Relaxed structures: amorphous SiO2/HfO2 with an oxide layer of 75% Y and 25% V

Each slab has the added oxide between SiO2 below and HfO2 above. Learned potentials melted, quenched and relaxed it. DFT then relaxed only its middle, for up to 12 steps.

A slab (Hf24O110Si24V2Y6), relaxed in r2SCAN:
166
Lattice="10.5 0 0 0 10.5 0 0 0 30" pbc="T T F"
O 0.84 8.941 5.486
O 9.098 7.178 5.729
O 3.725 9.862 5.749
O 5.346 7.885 5.805
O 6.382 10.398 5.94
O 8.989 4.465 5.991
O 1.665 0.791 6.053
O 8.192 1.866 6.146
O 2.261 3.598 6.218
O 4.191 5.452 6.182
O 6.791 5.821 6.206
Si 2.143 9.735 6.19
Si 9.937 8.491 6.265
Si 5.168 9.394 6.373
O 8.937 9.77 6.355
Si 8.383 5.905 6.475
Si 5.375 6.476 6.604
Si 7.77 0.373 6.654
Si 1.586 2.216 6.815
Si 9.028 3.075 6.843
O 0.037 2.566 7.021
Si 2.922 4.879 7.009
O 1.899 6.135 7.248
O 2.336 8.826 7.552
O 10.449 7.977 7.72
Si 1.474 7.513 8.028
O 5.347 9.317 8.002
O 8.534 5.994 8.1
O 7.542 0.557 8.249
O 2.355 1.893 8.202
O 5.153 6.781 8.201
O 8.458 3.424 8.341
O 3.437 4.273 8.44
Si 5.214 8.133 9.116
Si 8.52 4.809 9.211
Si 2.932 2.97 9.255
O 1.582 7.184 9.588
Si 7.368 10.268 9.707
O 6.756 8.718 9.764
O 6.927 4.876 9.862
O 4.008 8.753 10.04
O 4.067 2.106 10.089
O 1.752 3.433 10.245
O 8.858 10.409 10.414
O 9.457 4.935 10.486
O 6.303 0.693 10.563
O 5.095 6.784 10.598
Si 5.815 5.347 10.918
O 0.673 9.222 10.998
Si 1.249 7.725 11.075
Si 4.933 1.254 11.185
O 0.579 1.375 11.384
O 4.508 4.506 11.419
Si 4.122 7.889 11.405
Si 10.171 10.464 11.426
Si 1.323 2.787 11.672
O 0.298 6.662 11.823
O 2.645 7.544 11.905
O 4.08 0.15 12.029
Si 10.083 5.237 11.962
O 6.587 5.636 12.304
O 5.293 2.312 12.43
O 0.376 3.904 12.376
O 2.699 2.846 12.577
Si 4.189 3.512 12.691
O 4.997 8.349 12.661
O 9.714 10.28 12.924
O 9.073 5.472 13.234
O 7.82 8.003 13.224
V 7.592 6.41 13.439
Si 4.602 9.797 13.356
O 5.945 10.485 13.929
O 4.55 4.03 14.179
Y 8.136 10.117 14.22
O 3.53 9.548 14.486
O 7.974 1.801 14.583
Y 5.902 2.019 14.937
O 6.909 6.042 14.949
O 3.954 1.532 15.987
Y 4.969 5.349 16.013
O 8.915 7.72 16.196
O 9.144 10.317 16.23
O 1.885 3.431 16.473
Y 8.526 5.602 16.499
Y 3.512 8.935 16.515
O 1.503 0.476 16.644
Y 8.681 1.951 16.582
O 6.546 3.948 16.646
O 9.737 3.89 16.649
O 6.611 0.831 16.744
V 2.498 1.861 16.699
O 5.238 7.415 16.669
O 2.076 7.436 16.8
Si 9.046 8.996 17.116
Hf 0.612 4.064 18.103
O 10.142 5.941 18.174
O 7.79 9.008 18.249
O 10.295 9.073 18.222
O 4.934 5.456 18.328
O 10.417 2.026 18.403
O 5.104 9.315 18.427
O 2.564 1.863 18.478
O 7.509 5.796 18.465
Hf 6.031 7.402 18.544
O 5.155 2.25 18.585
O 7.737 2.252 18.619
O 2.12 5.432 18.572
Hf 1.226 7.315 18.553
O 2.398 9.243 18.594
Hf 6.259 0.548 18.682
Hf 1.074 0.34 18.837
Hf 6.295 3.911 18.831
O 10.046 4.021 19.915
Hf 3.542 5.525 20.02
Hf 8.918 5.783 20.018
Hf 3.751 2.229 20.134
Hf 9.073 2.191 20.075
O 4.752 7.362 20.053
Hf 8.895 9.084 20.099
Hf 3.747 9.209 20.095
O 10.066 0.306 20.21
O 10.074 7.445 20.229
O 4.803 0.442 20.304
O 7.535 0.327 20.392
O 4.882 3.964 20.358
O 2.292 7.351 20.408
O 7.488 7.476 20.445
O 2.249 0.42 20.527
O 2.359 3.802 20.532
O 7.581 3.982 20.483
O 8.678 2.158 22.149
O 8.682 5.644 22.149
O 8.676 9.145 22.148
O 3.43 2.147 22.158
O 3.432 5.652 22.156
O 3.428 9.149 22.157
O 0.904 2.151 22.344
O 6.152 2.151 22.344
O 6.155 5.649 22.342
O 0.907 5.652 22.349
O 0.902 9.151 22.343
O 6.151 9.151 22.345
Hf 2.021 0.4 22.64
Hf 7.268 0.401 22.632
Hf 2.024 3.9 22.64
Hf 7.275 3.9 22.635
Hf 2.023 7.401 22.642
Hf 7.27 7.4 22.631
Hf 4.689 2.148 23.74
Hf 9.937 2.15 23.733
Hf 4.692 5.648 23.738
Hf 9.936 5.648 23.735
Hf 4.686 9.148 23.74
Hf 9.935 9.148 23.732
O 3.395 0.399 24.111
O 8.645 0.401 24.097
O 3.401 3.901 24.11
O 8.648 3.902 24.11
O 3.398 7.402 24.113
O 8.646 7.397 24.101
O 0.585 0.4 24.161
O 5.838 0.4 24.164
O 0.589 3.898 24.163
O 5.842 3.899 24.162
O 0.587 7.401 24.165
O 5.84 7.398 24.161

A slab (Hf24O110Si24V2Y6), relaxed in r2SCAN:
166
Lattice="10.5 0 0 0 10.5 0 0 0 30" pbc="T T F"
O 9.739 0.756 5.448
O 1.187 9.284 5.578
O 9.006 8.667 5.776
O 8.738 3.546 5.875
O 8.251 6.157 5.86
Si 10.173 9.781 6.034
O 2.245 6.961 6.235
O 3.973 8.956 6.177
O 6.047 0.08 6.293
Si 9.345 2.083 6.359
O 5.645 2.652 6.385
O 3.972 4.904 6.384
O 6.487 8.022 6.446
Si 2.411 8.58 6.45
Si 8.047 7.609 6.573
Si 8.325 4.835 6.797
O 3.032 2.526 6.903
Si 5.438 9.182 6.853
O 0.265 2.458 7.025
Si 4.377 3.445 7.016
Si 6.451 1.424 7.097
O 8.058 1.578 7.219
Si 2.793 5.747 7.163
O 1.712 4.614 7.635
O 6.914 4.845 7.643
Si 1.647 2.975 7.657
O 10.213 9.863 7.655
O 9.506 5.06 7.909
O 2.159 9.079 7.986
O 8.411 7.379 8.182
O 3.34 6.514 8.476
O 5.422 9.258 8.496
O 5.941 1.275 8.63
O 4.755 3.789 8.577
O 0.404 7.352 8.579
Si 0.667 8.96 8.599
Si 9.608 6.411 8.807
Si 6.05 4.673 9.024
O 1.731 2.239 9.086
Si 5.331 0.03 9.486
O 5.503 5.951 9.807
Si 4.043 6.705 9.943
O 6.972 3.765 10.037
O 0.725 9.573 10.068
O 3.972 0.578 10.218
O 9.368 5.989 10.357
O 4.375 8.142 10.512
Si 1.272 2.595 10.597
O 8.805 10.241 10.619
O 0.732 4.123 10.728
O 6.196 10.162 10.82
O 0.134 1.552 11.013
O 3.03 6.031 11.065
Si 10.355 10.461 11.104
Si 3.925 1.582 11.522
O 5.101 2.679 11.502
Si 6.673 3.047 11.465
Si 10.327 5.234 11.452
Si 7.568 0.066 11.612
O 2.541 2.405 11.573
O 7.508 1.688 11.805
O 0.609 6.557 12.058
Si 2.26 6.726 12.333
Y 4.621 9.005 12.415
O 6.993 4.117 12.617
O 0.028 9.872 12.56
O 9.548 4.527 12.672
O 2.667 8.203 12.676
O 4.05 0.684 12.874
O 7.591 9.57 12.874
Y 9.39 8.217 13.135
Si 8.166 4.763 13.518
O 2.419 5.756 13.643
O 8.012 6.378 13.69
O 5.131 7.905 14.289
O 5.006 5.024 14.371
V 3.446 5.006 14.82
Y 3.711 1.457 15.006
O 8.075 4.079 14.999
O 10.473 8.08 14.982
O 2.774 3.426 15.056
Y 6.664 6.629 15.508
Si 4.441 8.487 15.653
O 4.466 10.104 15.674
O 2.953 7.95 15.912
O 5.527 2.069 16.055
Hf 7.039 3.203 16.526
O 3.312 5.471 16.492
V 9.884 8.31 16.533
O 8.499 7.362 16.635
O 9.465 9.943 16.715
O 6.061 5.012 16.785
O 5.591 8.156 16.771
O 2.348 1.38 16.86
Y 5.889 0.017 17.42
O 7.753 1.432 17.438
Y 2.219 3.607 17.372
Hf 2.463 7.049 17.63
O 1.118 5.548 17.826
O 0.61 8.162 17.849
O 3.227 8.896 18.405
Hf 2.462 0.269 18.484
O 7.231 3.784 18.472
Hf 8.938 0.258 18.556
O 0.39 3.307 18.613
O 4.073 3.598 18.613
O 7.474 9.434 18.624
O 4.374 0.8 18.73
Hf 5.55 5.135 18.74
O 4.039 6.513 18.931
O 0.46 0.07 19.057
O 6.75 6.471 19.525
Hf 0.375 5.377 19.698
O 9.564 7.01 19.93
O 2.385 1.646 20.033
O 1.764 6.977 19.966
Hf 0.435 8.559 20.049
O 9.088 1.638 20.053
Hf 4.376 2.359 20.15
Hf 7.54 8.094 20.146
O 6.193 1.564 20.25
Hf 7.575 2.959 20.224
Hf 3.824 8.097 20.189
Hf 0.517 2.377 20.293
O 5.68 4.106 20.629
O 5.627 8.921 20.58
O 9.157 9.465 20.618
O 1.745 4.208 20.666
O 9.342 4.187 20.67
O 2.273 9.425 20.685
O 0.413 2.948 22.293
O 3.938 2.949 22.296
O 7.426 2.946 22.299
O 0.428 8.198 22.291
O 3.948 8.2 22.289
O 7.438 8.197 22.294
O 0.429 0.226 22.484
O 3.933 0.228 22.482
O 7.432 0.228 22.491
O 0.43 5.474 22.491
O 3.936 5.475 22.492
O 7.432 5.477 22.497
Hf 2.18 4.368 22.776
Hf 5.683 4.362 22.785
Hf 9.178 4.361 22.782
Hf 2.182 9.617 22.769
Hf 5.684 9.613 22.772
Hf 9.179 9.612 22.775
Hf 0.425 1.699 23.876
Hf 3.93 1.698 23.877
Hf 7.428 1.699 23.884
Hf 0.434 6.951 23.877
Hf 3.938 6.953 23.876
Hf 7.436 6.953 23.883
O 2.172 2.998 24.243
O 2.189 8.251 24.24
O 2.179 0.558 24.294
O 5.675 0.553 24.3
O 9.18 0.553 24.302
O 5.677 2.996 24.261
O 9.171 2.996 24.26
O 2.184 5.811 24.3
O 5.683 5.807 24.308
O 9.187 5.806 24.306
O 5.689 8.249 24.252
O 9.184 8.248 24.254

A slab (Hf24O110Si24V2Y6), relaxed in r2SCAN:
166
Lattice="10.5 0 0 0 10.5 0 0 0 29" pbc="T T F"
O 8.508 2.124 5.188
O 2.84 7.321 5.238
O 8 7.351 5.198
O 0.157 7.94 5.155
O 0.565 1.267 5.342
O 5.884 2.443 5.427
O 5.411 6.386 5.403
O 2.162 9.77 5.352
O 3.276 1.653 5.559
O 7.429 4.682 5.556
O 9.048 9.944 5.553
Si 1.643 8.293 5.735
Si 9.534 1 5.821
Si 9.2 8.319 5.804
Si 7.337 3.072 5.861
Si 6.974 6.236 5.874
Si 1.981 0.748 5.967
Si 3.934 6.487 6.097
O 3.195 5.057 6.322
Si 4.66 1.943 6.377
O 4.979 0.571 7.193
O 1.437 8.235 7.332
O 9.583 1.3 7.424
O 9.196 7.953 7.407
O 7.467 2.858 7.469
O 4.41 3.12 7.466
O 7.012 6.582 7.475
O 4.149 7.168 7.539
O 1.915 0.639 7.613
Si 3.121 4.091 7.61
O 1.792 3.168 7.742
O 7.395 0.229 8.039
Si 8.22 1.629 8.227
Si 5.835 0.018 8.446
Si 8.152 7.243 8.436
O 5.549 8.937 8.481
Si 1.863 1.843 8.704
Si 4.329 8.025 8.852
Si 1.475 8.639 8.852
O 3.519 4.901 8.98
O 8.656 5.961 9.308
O 3.018 8.897 9.281
O 3.238 1.733 9.531
O 7.635 8.297 9.509
O 0.412 9.742 9.461
O 5.354 0.619 9.839
O 8.403 1.902 9.839
O 0.699 2.062 9.777
O 6.185 4.992 9.87
O 0.956 7.516 10.003
Si 4.619 5.34 10.082
O 4.485 7.018 10.151
Si 7.67 5.358 10.473
Si 0.131 8.766 10.757
Si 4.007 1.089 10.893
Si 7.69 8.161 11.114
O 8.402 4.127 11.157
Si 1.171 2.276 11.336
Si 8.616 2.515 11.354
O 9.206 8.624 11.407
O 4.163 4.842 11.528
O 7.451 6.609 11.527
O 1.672 3.827 11.598
O 2.324 1.234 11.727
O 4.128 9.963 11.678
O 6.732 9.213 11.805
O 4.855 2.011 11.887
O 10.146 2.235 12.008
O 1.057 9.13 12.017
Y 2.988 7.947 12.138
Si 2.867 4.495 12.457
O 7.759 2.088 12.648
Si 5.383 9.524 12.643
O 2.49 5.949 13.094
O 4.855 8.123 13.285
O 3.321 3.389 13.574
Y 5.774 2.129 13.796
V 0.473 9.091 13.796
O 5.76 10.431 13.928
O 9.791 7.898 13.995
O 10.471 0.089 14.199
O 2.099 8.591 14.172
Y 9.332 2.401 14.537
O 9.369 4.635 14.72
V 2.862 3.18 15.305
Y 2.578 6.684 15.347
O 7.287 2.449 15.389
O 1.193 2.772 15.397
Hf 9.317 6.388 15.473
Y 5.924 8.675 15.479
O 3.347 4.698 15.713
O 4.083 2.047 15.79
O 7.607 7.401 15.907
O 0.615 7.069 16.05
O 4.292 7.599 16.128
O 9.352 1.339 16.533
Hf 7.689 2.178 17.375
O 5.961 0.973 17.568
Y 0.514 2.315 17.627
O 9.31 6.144 17.576
O 2.576 3.223 17.721
O 6.002 3.558 17.726
O 2.483 6.163 17.722
O 6.049 8.838 17.707
O 9.222 3.532 17.751
O 2.38 8.68 17.838
Hf 4.435 2.318 17.929
O 5.951 6.312 17.933
O 9.475 8.668 17.865
Hf 0.689 7.374 18.087
Hf 7.683 7.406 18.111
Hf 4.189 7.339 18.184
O 0.739 0.544 18.891
O 7.938 0.716 19.004
O 4.001 0.673 19.074
Hf 6.032 10.174 19.179
Hf 2.426 4.697 19.256
Hf 9.368 4.743 19.316
Hf 6.016 4.812 19.339
Hf 2.415 9.949 19.344
Hf 9.488 10.001 19.314
O 0.656 5.897 19.435
O 4.133 5.862 19.594
O 7.769 6.019 19.601
O 0.685 3.41 19.697
O 4.261 3.367 19.723
O 4.258 8.711 19.738
O 7.649 8.76 19.745
O 7.659 3.473 19.805
O 0.705 8.646 19.817
O 2.451 4.58 21.417
O 5.948 4.587 21.414
O 9.45 4.581 21.412
O 2.452 9.828 21.416
O 5.949 9.835 21.412
O 9.446 9.831 21.413
O 2.449 2.051 21.608
O 5.949 2.058 21.606
O 9.45 2.054 21.608
O 2.449 7.301 21.61
O 5.949 7.308 21.613
O 9.449 7.303 21.603
Hf 0.7 3.168 21.898
Hf 4.198 3.171 21.898
Hf 7.7 3.172 21.895
Hf 0.7 8.417 21.895
Hf 4.198 8.42 21.9
Hf 7.7 8.422 21.896
Hf 2.449 0.582 23
Hf 5.949 0.585 22.996
Hf 9.448 0.583 22.998
Hf 2.448 5.831 23.001
Hf 5.948 5.835 23.001
Hf 9.448 5.834 22.995
O 0.699 1.729 23.427
O 4.198 1.731 23.424
O 7.698 1.732 23.421
O 0.699 4.538 23.369
O 4.2 4.539 23.372
O 7.699 4.54 23.369
O 0.696 6.98 23.424
O 4.197 6.981 23.428
O 7.702 6.982 23.423
O 0.697 9.787 23.366
O 4.2 9.789 23.373
O 7.699 9.79 23.371

A slab (Hf24O110Si24V2Y6), relaxed in r2SCAN:
166
Lattice="10.5 0 0 0 10.5 0 0 0 30" pbc="T T F"
O 2.934 7.616 5.314
O 2.021 5.082 5.467
O 2.283 10.496 5.682
O 10.009 3.853 5.832
O 4.697 5.555 5.872
Si 3.159 6.142 5.997
O 1.854 2.555 6.087
O 7.084 4.106 6.088
Si 2.674 8.983 6.196
Si 1.091 3.98 6.266
O 6.705 0.15 6.446
O 9.384 10.019 6.642
Si 2.622 1.268 6.665
O 4.266 1.364 6.653
Si 8.585 3.684 6.679
Si 6.032 5.204 6.762
O 4.204 9.258 6.773
O 8.49 2.088 7.023
O 6.965 6.523 7.015
O 1.292 8.655 7.027
Si 5.177 0.056 7.052
Si 8.154 0.487 7.173
O 9.471 7.399 7.245
Si 10.236 8.835 7.438
O 2.877 6.383 7.585
O 1.141 4.42 7.832
O 8.774 4.814 7.859
Si 8.352 6.4 7.878
O 2.164 1.002 8.225
O 5.543 4.683 8.235
Si 2.068 5.465 8.648
O 5.476 10.496 8.615
O 8.065 0.122 8.752
O 10.206 9.215 9.019
O 3.172 4.492 9.387
O 8.028 6.86 9.384
Si 4.806 4.235 9.592
O 1.133 6.298 9.632
O 5.307 2.634 9.697
Si 2.182 0.892 9.824
Si 5.185 1.013 9.903
Si 9.123 10.072 9.907
O 1.672 9.941 10.347
O 3.67 0.851 10.386
O 1.53 2.287 10.399
O 5.235 5.21 10.764
O 9.516 0.768 10.886
Si 8.297 7.254 10.912
O 8.728 8.859 11.003
O 5.976 0.439 11.232
Si 0.67 6.179 11.17
O 9.586 6.365 11.443
O 3.699 8.344 11.398
Si 2.246 8.938 11.509
Si 1.862 3.171 11.72
O 1.074 4.639 11.657
O 1.181 7.661 11.727
O 7.137 7.124 11.954
O 3.408 3.51 12.078
Y 5.086 6.81 12.111
Y 9.208 1.847 12.752
O 1.905 9.869 12.846
O 1.494 2.042 12.907
V 5.623 0.313 12.988
O 3.99 0.981 13.304
Y 9.968 8.765 13.293
O 2.956 5.907 13.366
O 5.391 4.879 13.515
Si 2.36 0.769 13.591
O 7.026 1.116 13.561
V 3.857 4.364 13.581
O 5.545 9.257 13.577
O 9.891 3.608 13.812
O 9.651 0.282 13.995
O 0.89 7.668 14.365
Si 2.09 6.678 14.632
O 8.298 8.492 14.621
Si 10.121 4.719 14.925
O 9.025 5.861 14.901
O 3.588 3.435 14.966
O 2.04 0.625 15.141
O 1.239 5.27 15.127
O 3.318 7.355 15.381
Y 8.068 10.496 15.595
O 5.701 0.439 15.839
Hf 7.952 7.121 16.003
Y 4.844 8.785 16.021
O 5.93 6.618 16.174
O 5.987 3.959 16.415
O 10.114 4.002 16.412
Hf 5.297 2.124 16.745
Y 2.062 3.658 16.684
O 9.968 9.715 16.832
O 8.335 1.887 16.941
Hf 1.234 10.465 16.938
O 7.173 8.94 16.981
Si 5.442 5.32 17.1
O 0.577 1.883 17.171
O 3.085 9.403 17.239
Si 9.674 2.712 17.288
O 3.791 5.154 17.324
O 3.443 2.042 17.497
O 9.002 7.087 17.644
O 5.97 1.856 18.552
O 6.081 5.543 18.563
Hf 8.53 8.762 18.562
O 9.414 3.225 18.819
O 1.645 4.039 18.78
O 1.731 7.052 18.936
O 1.391 10.361 19.024
O 8.939 0.253 19.16
Hf 3.003 8.829 19.187
Hf 3.198 5.47 19.328
Hf 7.846 1.855 19.36
O 4.31 7.293 19.361
Hf 3.528 1.878 19.562
O 7.119 8.18 19.777
O 4.186 3.774 19.896
O 4.163 10.361 19.933
O 9.957 8.691 20.199
Hf 6.06 6.584 20.299
Hf 0.329 3.742 20.426
Hf 0.03 0.166 20.618
Hf 0.534 7.038 20.564
O 1.761 1.941 20.689
O 9.791 5.42 20.777
O 6.989 1.1 20.932
O 1.873 5.311 20.878
O 9.574 2.008 20.997
O 2.134 8.525 20.989
O 6.943 4.789 21.059
O 4.367 1.87 21.396
O 4.444 5.843 21.663
Hf 5.275 0.119 21.838
Hf 5.31 3.78 21.931
O 6.822 7.154 22.2
O 4.758 8.612 22.423
O 1.231 10.421 22.422
O 0.867 3.776 22.547
O 9.242 10.396 22.546
O 1.085 7.036 22.562
Hf 2.443 1.784 22.684
Hf 8.048 1.641 22.836
O 3.491 3.603 22.837
Hf 8.082 5.464 22.802
O 9.128 7.254 22.8
Hf 2.385 5.397 22.861
Hf 2.674 8.821 22.87
O 6.283 2.489 23.015
O 8.737 3.56 23.041
O 3.67 0.245 23.108
O 6.741 0.057 23.205
Hf 7.744 8.764 23.207
O 6.173 4.977 23.581
Hf 5.299 6.841 23.66
O 3.304 6.987 23.922
Hf 0.05 10.494 24.135
Hf 10.374 3.609 24.241
O 1.262 1.826 24.347
Hf 10.488 7.147 24.261
O 9.258 1.644 24.529
O 1.343 8.872 24.501
O 1.254 5.252 24.57
O 9.278 5.435 24.582
O 6.574 7.967 24.612
O 9.316 8.904 24.685

A slab (Hf24O110Si24V2Y6), relaxed in r2SCAN:
166
Lattice="10.5 0 0 0 10.5 0 0 0 30" pbc="T T F"
O 0.076 7.246 5.395
O 2.615 6.814 5.571
O 7.717 6.801 5.924
O 3.907 4.44 5.976
O 1.752 9.341 6.037
O 5.443 2.107 6.062
O 6.523 4.466 6.113
Si 1.427 7.761 6.147
O 3.986 0.092 6.221
O 5.176 6.732 6.213
Si 9.23 7.217 6.324
Si 3.738 6.014 6.404
O 6.92 10.473 6.407
Si 5.208 3.607 6.539
O 9.103 8.836 6.51
Si 5.449 0.635 6.741
Si 6.545 5.991 6.68
Si 2.524 10.424 6.969
O 1.488 1.186 7.195
Si 8.323 10.082 7.178
O 9.348 0.839 7.38
O 10.342 3.313 7.409
O 9.539 5.99 7.368
O 1.266 7.563 7.763
Si 0.108 1.765 7.889
O 3.376 6.123 7.988
O 5.057 3.62 8.155
Si 10.142 4.735 8.189
O 6.45 5.825 8.331
O 5.37 0.556 8.36
O 2.964 9.984 8.487
O 7.96 9.428 8.604
O 1.083 5.178 8.8
Si 2.001 6.512 8.759
Si 5.653 4.68 9.218
Si 4.172 0.146 9.366
O 0.185 1.801 9.482
O 9.156 4.631 9.494
O 8.206 7.08 9.752
Si 8.392 8.666 9.941
O 3.757 1.519 10.135
O 6.474 3.72 10.244
O 4.768 5.548 10.28
O 2.432 6.623 10.3
O 4.742 9.549 10.418
Si 8.858 5.825 10.546
O 9.895 8.821 10.566
Si 0.172 1.785 11.099
O 2.896 3.949 11.082
Si 3.359 5.505 11.078
O 7.389 9.207 11.09
O 10.156 6.37 11.337
Si 3.106 2.328 11.411
O 1.677 1.602 11.607
Si 5.819 9.441 11.62
O 9.655 0.722 11.682
O 7.797 5.378 11.706
O 10.196 3.217 11.776
Si 6.812 4.059 11.789
Si 10.377 7.91 11.86
O 1.437 8.13 12.233
O 6.121 0.32 12.391
O 7.654 2.798 12.397
O 3.418 6.226 12.581
O 5.589 8.194 12.585
O 3.924 2.172 12.762
O 5.7 4.426 12.868
Si 9.174 3.064 13.006
Y 8.377 10.262 13.006
O 9.431 8.206 13.162
Si 2.153 7.087 13.275
Y 5.803 6.449 13.693
O 1.073 6.104 13.86
Y 5.508 1.679 13.976
O 9.178 4.291 14.046
O 9.284 1.863 14.133
O 2.813 8.058 14.434
O 7.096 0.134 14.742
Y 9.691 6.302 14.851
O 4.189 10.22 14.965
O 7.002 3.167 15.225
O 7.452 6.736 15.296
O 4.896 7.314 15.537
V 8.584 2.91 15.581
V 3.85 8.783 15.643
O 0.461 7.125 16.405
Hf 6.935 0.225 16.616
O 8.57 1.552 16.648
O 9.174 4.257 16.586
O 5.517 1.728 16.743
Hf 6.483 7.128 16.959
O 5.458 9.184 16.963
O 2.548 8.776 17.092
O 5.525 5.316 17.243
O 8.065 9.021 17.335
Si 1.543 7.446 17.481
Hf 5.382 3.453 17.823
O 2.517 6.28 18.108
O 7.773 6.059 18.407
O 7.252 3.197 18.515
O 0.242 3.115 18.59
O 3.437 3.546 18.556
Hf 8.945 4.307 18.596
O 3.469 0.769 18.688
O 0.115 0.35 18.752
O 0.029 5.648 18.761
O 0.773 8.2 18.834
O 7.183 0.396 18.866
Hf 1.703 4.421 19.014
Hf 8.921 9.755 18.967
Hf 1.985 9.978 18.978
Y 5.134 9.788 19.082
O 5.833 7.746 19.193
O 3.308 8.778 19.836
O 5.364 2.939 19.96
Y 3.82 6.736 20.013
Hf 7.146 1.927 20.248
Hf 7.182 6.702 20.225
O 8.817 8.169 20.156
Hf 0.091 1.859 20.256
Hf 3.607 2.034 20.281
O 8.909 3.005 20.349
Hf 10.469 6.882 20.284
O 1.84 3.067 20.565
O 1.828 0.485 20.733
O 8.921 0.489 20.735
O 1.81 5.801 20.667
O 5.355 0.594 20.806
O 8.915 5.632 20.757
O 5.554 5.662 20.776
O 0.156 1.687 22.405
O 3.647 1.687 22.405
O 7.153 1.682 22.403
O 0.16 6.934 22.386
O 3.643 6.935 22.387
O 7.153 6.928 22.384
O 0.155 4.405 22.598
O 3.655 4.406 22.598
O 7.154 4.4 22.589
O 0.157 9.659 22.588
O 3.653 9.659 22.588
O 7.155 9.655 22.581
Hf 1.905 0.278 22.886
Hf 5.405 0.272 22.88
Hf 8.906 0.272 22.881
Hf 1.904 5.522 22.877
Hf 5.405 5.516 22.872
Hf 8.905 5.516 22.872
Hf 0.154 2.935 23.992
Hf 3.654 2.936 23.992
Hf 7.154 2.933 23.988
Hf 0.156 8.182 23.973
Hf 3.653 8.184 23.973
Hf 7.155 8.181 23.968
O 5.403 6.888 24.338
O 8.906 6.885 24.34
O 1.904 1.64 24.368
O 5.405 1.637 24.358
O 8.904 1.635 24.36
O 1.904 4.084 24.411
O 5.408 4.082 24.41
O 8.901 4.08 24.41
O 1.903 6.889 24.351
O 1.905 9.332 24.404
O 5.407 9.328 24.4
O 8.903 9.325 24.398
